Relaxed crystal structures

Y5In2O (Pnma), relaxed in r2SCAN+rVV10:
{"group": "Pnma", "cell": {"a": 8.657, "b": 6.603, "c": 14.078}, "sites": [["Y", "4a", 0, 0, 0], ["Y", "4c", 0.0525, 0.25, 0.2071], ["Y", "4c", 0.2694, 0.25, 0.8758], ["Y", "8d", 0.1309, 0.5032, 0.6009], ["In", "4c", 0.2102, 0.25, 0.4068], ["In", "4c", 0.4331, 0.25, 0.6897], ["O", "4c", 0.1796, 0.25, 0.0504]]}

Sr2MnAs2 (Ibam), relaxed in r2SCAN+rVV10:
{"group": "Ibam", "cell": {"a": 6.72, "b": 12.798, "c": 6.26}, "sites": [["Sr", "8j", 0.1847, 0.3575, 0], ["Mn", "4a", 0, 0, 0.25], ["As", "8j", 0.2134, 0.1117, 0]]}

Zr3NiO (Cmcm), relaxed in r2SCAN+rVV10:
{"group": "Cmcm", "cell": {"a": 3.325, "b": 10.91, "c": 8.766}, "sites": [["Zr", "4c", 0, 0.0656, 0.25], ["Zr", "8f", 0, 0.3648, 0.0594], ["Ni", "4c", 0, 0.7557, 0.25], ["O", "4a", 0, 0, 0]]}

Mn2B3 (Cmcm), relaxed in r2SCAN+rVV10:
{"group": "Cmcm", "cell": {"a": 2.989, "b": 17.996, "c": 2.949}, "sites": [["Mn", "4c", 0, 0.0703, 0.25], ["Mn", "4c", 0, 0.7945, 0.25], ["B", "4c", 0, 0.3805, 0.25], ["B", "4c", 0, 0.4755, 0.25], ["B", "4c", 0, 0.6726, 0.25]]}

V2B3 (Cmcm), relaxed in r2SCAN+rVV10:
{"group": "Cmcm", "cell": {"a": 3.016, "b": 18.319, "c": 2.967}, "sites": [["V", "4c", 0, 0.0706, 0.25], ["V", "4c", 0, 0.7949, 0.25], ["B", "4c", 0, 0.3823, 0.25], ["B", "4c", 0, 0.4764, 0.25], ["B", "4c", 0, 0.669, 0.25]]}

MnCu8 (I4/mmm), relaxed in r2SCAN+rVV10:
{"group": "I4/mmm", "cell": {"a": 7.642, "c": 3.599}, "sites": [["Mn", "2a", 0, 0, 0], ["Cu", "8h", 0.3309, 0.3309, 0], ["Cu", "8i", 0.3358, 0, 0]]}

Sr2MnAs2 (Cmc21), relaxed in r2SCAN+rVV10:
{"group": "Cmc2_1", "cell": {"a": 4.381, "b": 16.421, "c": 7.649}, "sites": [["Sr", "4a", 0, 0.2937, 0.55], ["Sr", "4a", 0, 0.4639, 0.219], ["Mn", "4a", 0, 0.0924, 0.3623], ["As", "4a", 0, 0.06, 0.0166], ["As", "4a", 0, 0.3337, 0.9405]]}
